Relaxed point defects in CoIr (Pmma)

Each is one defect in a periodic cell, named by the atoms that it adds and removes. Nearby atoms may have rearranged, and its site needn't be the most stable one. Unless it was free, the lattice is the bulk crystal's, which may come from another functional.

One Co vacancy (Co31Ir32, net moment 1.7 μB), relaxed in r2SCAN:
63
Lattice="-8.3545 -5.3921 0 8.3545 -5.3921 0 0 5.3921 8.9758" pbc="T T T"
Co -3.133 -8.088 0.732
Co 1.044 -8.061 0.729
Co -3.143 -5.392 0.736
Co 1.044 -5.392 0.726
Co 5.232 -5.392 0.736
Co -3.133 -2.696 0.732
Co 1.044 -2.724 0.729
Ir -1.046 -6.739 1.443
Ir 3.135 -6.739 1.443
Ir -5.253 -4.061 1.425
Ir 7.342 -4.061 1.425
Ir -1.046 -4.045 1.443
Ir 3.135 -4.045 1.443
Ir -1.013 -1.331 1.425
Ir 3.102 -1.331 1.425
Ir -3.149 -6.741 3.037
Ir 1.044 -6.735 3.049
Ir -7.31 -4.045 3.016
Ir -3.149 -4.043 3.037
Ir 1.044 -4.049 3.049
Ir 5.238 -4.043 3.037
Ir -3.117 -1.349 3.037
Ir 1.044 -1.347 3.016
Co -1.061 -5.392 3.765
Co 3.149 -5.392 3.765
Co -5.224 -2.686 3.763
Co -1.042 -2.706 3.763
Co 3.13 -2.706 3.763
Co 7.313 -2.686 3.763
Co -1.028 0 3.758
Co 3.117 0 3.758
Co -3.128 -5.392 5.212
Co 1.044 -5.392 5.216
Co -7.31 -2.696 5.216
Co -3.133 -2.696 5.213
Co 1.044 -2.696 5.216
Co 5.222 -2.696 5.213
Co -3.138 0 5.212
Co 1.044 0 5.202
Ir -1.035 -4.045 5.938
Ir 3.124 -4.045 5.938
Ir -5.23 -1.348 5.938
Ir -1.049 -1.347 5.929
Ir 3.138 -1.347 5.929
Ir 7.319 -1.348 5.938
Ir -1.049 1.347 5.929
Ir 3.138 1.347 5.929
Ir -3.128 -4.046 7.54
Ir -3.138 -1.346 7.54
Ir 1.044 -1.347 7.531
Ir 5.227 -1.346 7.54
Ir -3.138 1.346 7.54
Ir 1.044 1.347 7.531
Ir 1.044 -4.066 7.582
Ir -7.31 -1.326 7.582
Co -1.041 -2.699 8.249
Co 3.13 -2.699 8.249
Co -1.041 2.699 8.249
Co 3.13 2.699 8.249
Co -5.225 0 8.278
Co -1.048 0 8.251
Co 3.136 0 8.251
Co 7.314 0 8.278

One Ir vacancy (Co32Ir31, net moment 0.7 μB), relaxed in r2SCAN:
63
Lattice="-8.3545 -5.3921 0 8.3545 -5.3921 0 0 5.3921 8.9758" pbc="T T T"
Co -3.123 -8.094 0.729
Co 1.044 -8.089 0.737
Co -7.31 -5.391 0.737
Co -3.143 -5.386 0.729
Co 1.044 -5.391 0.715
Co 5.231 -5.386 0.729
Co -3.143 -2.702 0.729
Co 1.044 -2.697 0.715
Ir -1.037 -6.742 1.45
Ir 3.126 -6.742 1.45
Ir -1.054 -4.044 1.437
Ir 3.143 -4.044 1.437
Ir -1.037 -1.346 1.45
Ir 3.126 -1.346 1.45
Ir -5.283 -4.044 1.484
Ir 7.372 -4.044 1.484
Ir -3.162 -4.044 3.043
Ir 1.044 -4.044 3.043
Ir 5.25 -4.044 3.043
Ir 1.044 -6.763 3.052
Ir -3.133 -6.74 3.054
Ir -3.133 -1.348 3.054
Ir 1.044 -1.325 3.052
Co -5.241 -2.709 3.74
Co 7.329 -2.709 3.74
Co -1.025 0.013 3.74
Co 3.114 0.013 3.74
Co -1.049 -5.378 3.757
Co 3.137 -5.378 3.757
Co -1.049 -2.71 3.757
Co 3.137 -2.71 3.757
Co -3.134 -5.398 5.213
Co 1.044 -5.395 5.21
Co -7.31 -2.703 5.188
Co -3.134 -2.691 5.213
Co 1.044 -2.693 5.21
Co 5.223 -2.691 5.213
Co -3.131 -0.006 5.213
Co 1.044 0.007 5.188
Ir -1.042 -4.044 5.935
Ir 3.131 -4.044 5.935
Ir -5.222 -1.347 5.917
Ir -1.044 -1.349 5.917
Ir 3.133 -1.349 5.917
Ir 7.31 -1.347 5.917
Ir -1.041 1.348 5.906
Ir 3.129 1.348 5.906
Ir -3.134 -4.044 7.531
Ir 1.044 -4.044 7.549
Ir -7.31 -1.348 7.531
Ir -3.133 -1.348 7.536
Ir 1.044 -1.348 7.531
Ir 5.222 -1.348 7.536
Ir -3.132 1.348 7.531
Ir 1.044 1.348 7.515
Co -1.047 -0.001 8.249
Co 3.135 -0.001 8.249
Co -1.047 2.697 8.249
Co 3.135 2.697 8.249
Co -1.045 -2.704 8.254
Co 3.134 -2.704 8.254
Co -5.221 0.008 8.254
Co 7.309 0.008 8.254
